Relaxed structures: Tl3Br2I

One point defect at a time was put into Tl3Br2I: Tl vacancy (next to 3 Br and 3 I); O interstitial. The perfect cell has 24 atoms. Its lattice was held, and the atoms relaxed.

Tl3Br2I (P-6m2), relaxed in RPBE (SIESTA):
{"group": "P-6m2", "cell": {"a": 4.792, "c": 12.906}, "sites": [["Br", "2h", "1/3", "2/3", 0.3379], ["I", "1a", 0, 0, 0], ["Tl", "1f", "2/3", "1/3", 0.5], ["Tl", "2i", "2/3", "1/3", 0.1779]]}

A neutral Tl vacancy (next to 3 Br and 3 I) in Tl3Br2I (P-6m2), 24-atom cell, spin-polarized, relaxed in PBEsol (VASP):
{"group": "P3m1", "cell": {"a": 9.082, "c": 12.369}, "sites": [["Br", "1b", "1/3", "2/3", 0.3423], ["Br", "1b", "1/3", "2/3", 0.6695], ["Br", "3d", 0.3169, 0.1585, 0.6639], ["Br", "3d", 0.3543, 0.1772, 0.3382], ["I", "1c", "2/3", "1/3", 0.0043], ["I", "3d", 0.1671, 0.3341, 0.9957], ["Tl", "1a", 0, 0, 0.4741], ["Tl", "1a", 0, 0, 0.8304], ["Tl", "3d", 0.0007, 0.5003, 0.8222], ["Tl", "3d", 0.0021, 0.501, 0.1773], ["Tl", "3d", 0.5022, 0.0045, 0.5029]]}

A neutral Tl vacancy (next to 3 Br and 3 I) in Tl3Br2I (P-6m2), 24-atom cell, spin-polarized, relaxed in RPBE (SIESTA):
{"group": "P3m1", "cell": {"a": 9.584, "c": 12.906}, "sites": [["Br", "1b", "1/3", "2/3", 0.3378], ["Br", "1b", "1/3", "2/3", 0.6702], ["Br", "3d", 0.3352, 0.1676, 0.6662], ["Br", "3d", 0.3586, 0.1793, 0.3397], ["I", "1c", "2/3", "1/3", 0.0034], ["I", "3d", 0.1655, 0.331, 0.9979], ["Tl", "1a", 0, 0, 0.4428], ["Tl", "1a", 0, 0, 0.8187], ["Tl", "3d", 0.0035, 0.5017, 0.1769], ["Tl", "3d", 0.0046, 0.5023, 0.8285], ["Tl", "3d", 0.5031, 0.0062, 0.5069]]}

A neutral O interstitial in Tl3Br2I (P-6m2), 24-atom cell, relaxed in PBEsol (VASP):
25
Lattice="9.0817 0 0 -4.5408 7.865 0 0 0 12.3686" pbc="T T T"
I 2.447 3.729 0
I -2.177 4.067 0
O -3.507 7.754 0
I 0.292 7.765 0
I 3.595 7.764 0
Tl 2.135 0.963 1.974
Tl 0.204 5.117 2.235
Tl 4.579 5.332 2.2
Tl 6.536 1.66 2.435
Br 2.28 6.775 4.147
Br -0.003 2.506 4.185
Br 4.219 2.877 4.22
Br -2.098 6.344 4.18
Tl 2.235 1.21 6.184
Tl 6.69 1.458 6.184
Tl 0.152 5.174 6.184
Tl 4.52 5.42 6.184
Br 4.219 2.877 8.148
Br -0.003 2.506 8.184
Br -2.098 6.344 8.189
Br 2.28 6.775 8.222
Tl 6.536 1.66 9.933
Tl 0.204 5.117 10.133
Tl 4.579 5.332 10.169
Tl 2.135 0.963 10.394

A neutral O interstitial in Tl3Br2I (P-6m2), 24-atom cell, relaxed in RPBE (SIESTA):
25
Lattice="9.5845 0 0 -4.7922 8.3004 0 0 0 12.906" pbc="T T T"
O 1.192 0.007 0
I 2.447 4.049 0
I -2.397 4.228 0
I 0.396 8.213 0
I 3.94 8.192 0
Tl 2.275 1.107 2.046
Tl 0.095 5.461 2.313
Tl 4.773 5.5 2.346
Tl 6.993 1.668 2.542
Br -2.35 6.812 4.348
Br 2.359 7.033 4.344
Br 0.005 2.721 4.371
Br 4.655 2.935 4.442
Tl 2.372 1.351 6.453
Tl 7.167 1.443 6.453
Tl 0.01 5.524 6.453
Tl 4.769 5.655 6.453
Br 0.005 2.721 8.535
Br 4.655 2.935 8.464
Br -2.35 6.812 8.558
Br 2.359 7.033 8.562
Tl 6.993 1.668 10.364
Tl 0.095 5.461 10.593
Tl 4.773 5.5 10.56
Tl 2.275 1.107 10.86
